Relaxed structures: P42/nmc Zn3P2(001) on P-43m Cu3NbS4(100)

1 cell of Zn3P2(001) on 2 of Cu3NbS4(100), with [100] along [011]; the film is strained by −3.6% and −3.6% in the plane and +3.6% along its normal. The learned potential PET-MAD placed the film on the substrate, for up to three pairs of terminations. DFT then relaxed up to 6 Å on each side of the interface, with the rest of the substrate held and the rest of the film rigid, and the same atoms of each slab alone.

The interface (24 Cu, 8 Nb, 32 P, 32 S and 48 Zn atoms), relaxed in r2SCAN+rVV10:
144
Lattice="5.4478 5.4478 0 -5.4478 5.4478 0 0 0 60.48" pbc="T T F"
Cu 2.723 2.729 6.69
S 1.376 1.378 7.85
S -1.372 9.522 7.848
S -1.334 4.114 7.853
S 1.337 6.786 7.851
Nb -2.721 2.725 9.033
Nb 2.727 2.726 9.218
Cu 0 2.785 9.181
Cu -2.665 5.447 9.18
Cu 2.659 5.452 9.181
Cu 0.005 8.108 9.184
S 4.041 6.854 10.433
S 1.407 9.488 10.434
S 1.392 4.055 10.538
S -1.394 6.839 10.539
Cu -2.723 2.725 11.831
Cu 2.723 2.725 11.903
S 1.389 1.389 13.256
S -1.389 4.059 13.256
S 4.058 4.059 13.256
S 1.389 6.837 13.256
Nb -2.724 2.724 14.59
Cu 0 2.724 14.59
Nb 2.724 2.724 14.59
Cu -2.724 5.448 14.59
Cu 2.724 5.448 14.59
Cu 0 8.172 14.59
S -1.389 1.389 15.925
S -4.059 4.059 15.925
S 1.389 4.059 15.925
S -1.389 6.837 15.925
Cu -2.724 2.724 17.314
Cu 2.724 2.724 17.314
S 1.389 1.389 18.703
S -1.389 4.059 18.703
S 4.058 4.059 18.703
S 1.389 6.837 18.703
Nb -2.724 2.724 20.038
Cu 0 2.724 20.038
Nb 2.724 2.724 20.038
Cu -2.724 5.448 20.038
Cu 2.724 5.448 20.038
Cu 0 8.172 20.038
S -1.389 1.389 21.372
S -4.059 4.059 21.372
S 1.389 4.059 21.372
S -1.389 6.837 21.372
Cu -2.701 2.747 22.728
Cu 2.72 2.719 22.787
S -1.373 4.073 24.093
S 1.406 6.851 24.057
S -4.041 6.852 24.18
S -1.409 9.483 24.151
Nb -2.714 2.731 25.422
Cu -0.012 2.722 25.426
Cu -2.723 5.434 25.427
Cu 2.687 5.451 25.384
Cu 0.006 8.131 25.385
Nb -2.718 8.175 25.556
S 1.296 4.146 26.708
S -1.301 6.742 26.71
S 4.021 6.817 26.776
S 1.373 9.465 26.777
Cu 2.318 7.762 28.053
Zn 2.243 4.97 28.747
Zn -0.467 7.687 28.748
P -1.361 9.529 29.534
P 1.279 6.719 29.743
Zn -2.463 8.418 31.246
Zn 5.151 5.153 31.263
Zn 2.377 7.819 31.53
Zn 0.229 5.667 31.653
P -1.314 1.332 32.501
P 1.344 3.928 32.523
P -1.532 6.756 32.516
P 1.31 9.556 32.504
Zn 2.557 5.541 33.778
Zn 0.079 7.975 33.777
Zn -0.213 2.853 33.873
Zn -2.613 5.202 33.871
Zn 5.407 5.41 34.222
Zn -2.778 8.098 34.262
P 1.311 6.752 35.385
P -1.402 9.483 35.423
P -1.413 4.03 35.5
P -4.141 6.747 35.497
Zn -0.041 5.424 36.695
Zn 2.663 8.082 36.691
Zn 2.827 5.196 36.995
Zn -0.197 8.31 36.997
Zn 0.111 2.485 37.097
Zn -2.928 5.58 37.098
P 1.274 4.075 38.375
P 3.999 6.713 38.366
P -1.372 6.797 38.372
P 1.353 9.435 38.373
Zn 2.49 2.522 39.648
Zn -5.306 5.549 39.641
Zn -2.571 2.819 39.739
Zn -0.239 5.251 39.747
Zn 2.647 5.415 40.052
Zn -0.018 8.113 40.055
P 4.033 4.035 41.246
P 1.31 1.31 41.251
P 1.309 6.758 41.348
P -1.413 4.033 41.351
Zn -0.016 2.665 42.545
Zn -2.8 5.411 42.543
Zn 5.204 5.25 42.852
Zn -2.576 8.266 42.857
Zn 0.138 5.545 42.955
Zn 2.49 7.968 42.951
P 1.353 3.988 44.229
P -1.452 6.715 44.229
P 4.077 6.797 44.231
P 1.272 9.521 44.223
Zn 2.521 5.579 45.501
Zn 0.11 7.928 45.497
Zn -0.199 2.865 45.603
Zn -2.622 5.196 45.598
Zn 5.412 5.423 45.907
Zn -2.78 8.083 45.909
P 1.311 6.751 47.111
P -1.408 9.476 47.101
P -1.413 4.03 47.213
P -4.133 6.753 47.202
Zn -0.034 5.41 48.37
Zn 2.664 8.088 48.371
Zn 2.833 5.201 48.732
Zn -0.205 8.293 48.722
Zn 0.077 2.515 48.802
Zn -2.9 5.539 48.801
P 1.277 4.112 50.084
P 3.938 6.741 50.088
P -1.306 6.753 50.081
P 1.331 9.396 50.076
Zn -5.244 5.639 51.041
Zn -3.002 7.884 51.016
Zn -2.54 2.896 51.331
Zn -0.312 5.143 51.347
P -4.111 6.775 52.761
P -1.447 4.019 53.07
Zn 0.03 2.666 53.781
Zn -2.793 5.484 53.831

The strained slab of P42/nmc Zn3P2(001) alone (32 P and 48 Zn atoms), relaxed in r2SCAN+rVV10:
80
Lattice="5.4478 5.4478 0 -5.4478 5.4478 0 0 0 38.4" pbc="T T F"
Zn 2.573 5.388 6.805
Zn -0.04 8.016 6.791
P -1.382 9.501 7.523
P 1.295 6.735 7.85
Zn -2.49 8.376 9.274
Zn -0.287 10.596 9.288
Zn 0.195 5.638 9.617
Zn 2.408 7.856 9.6
P -1.31 1.309 10.538
P 1.34 3.93 10.537
P -1.525 6.749 10.55
P 1.294 9.561 10.558
Zn 2.545 5.531 11.812
Zn 0.063 7.973 11.827
Zn -0.208 2.847 11.909
Zn -2.634 5.227 11.934
Zn 2.643 2.657 12.284
Zn 5.384 5.419 12.288
P 1.311 6.745 13.417
P -1.414 4.024 13.538
P -4.141 6.746 13.538
P -1.415 9.467 13.458
Zn -0.042 5.418 14.733
Zn 2.662 8.076 14.728
Zn 2.825 5.19 15.033
Zn -0.198 8.304 15.035
Zn 0.11 2.479 15.135
Zn -2.929 5.574 15.136
P 1.273 4.069 16.413
P 3.998 6.707 16.403
P -1.373 6.791 16.409
P 1.352 9.43 16.41
Zn 2.489 2.516 17.686
Zn -5.308 5.543 17.679
Zn -2.573 2.813 17.777
Zn -0.24 5.245 17.785
Zn 2.646 5.409 18.09
Zn -0.019 8.107 18.093
P -4.139 6.751 19.289
P -1.416 9.477 19.284
P -1.414 4.027 19.389
P 1.308 6.752 19.386
Zn -0.018 2.659 20.583
Zn -2.801 5.405 20.581
Zn 5.203 5.245 20.89
Zn -2.577 8.26 20.894
Zn 0.137 5.539 20.993
Zn 2.489 7.962 20.989
P 1.352 3.982 22.267
P -1.453 6.709 22.267
P 4.076 6.791 22.269
P 1.271 9.516 22.261
Zn 2.519 5.573 23.539
Zn 0.109 7.922 23.535
Zn -0.2 2.859 23.641
Zn -2.623 5.19 23.636
Zn 5.411 5.418 23.945
Zn -2.782 8.077 23.947
P 1.31 6.745 25.149
P -1.41 9.47 25.138
P -4.135 6.748 25.24
P -1.414 4.024 25.251
Zn -0.035 5.404 26.408
Zn 2.662 8.082 26.409
Zn 0.076 2.509 26.84
Zn 2.832 5.195 26.77
Zn -2.901 5.533 26.838
Zn -0.206 8.287 26.76
P 1.276 4.106 28.122
P -1.308 6.747 28.119
P 3.937 6.735 28.125
P 1.329 9.39 28.114
Zn -5.245 5.633 29.079
Zn -3.004 7.878 29.054
Zn -2.541 2.89 29.369
Zn -0.314 5.137 29.385
P -4.112 6.769 30.798
P -1.449 4.013 31.108
Zn 0.029 2.66 31.819
Zn -2.794 5.478 31.869
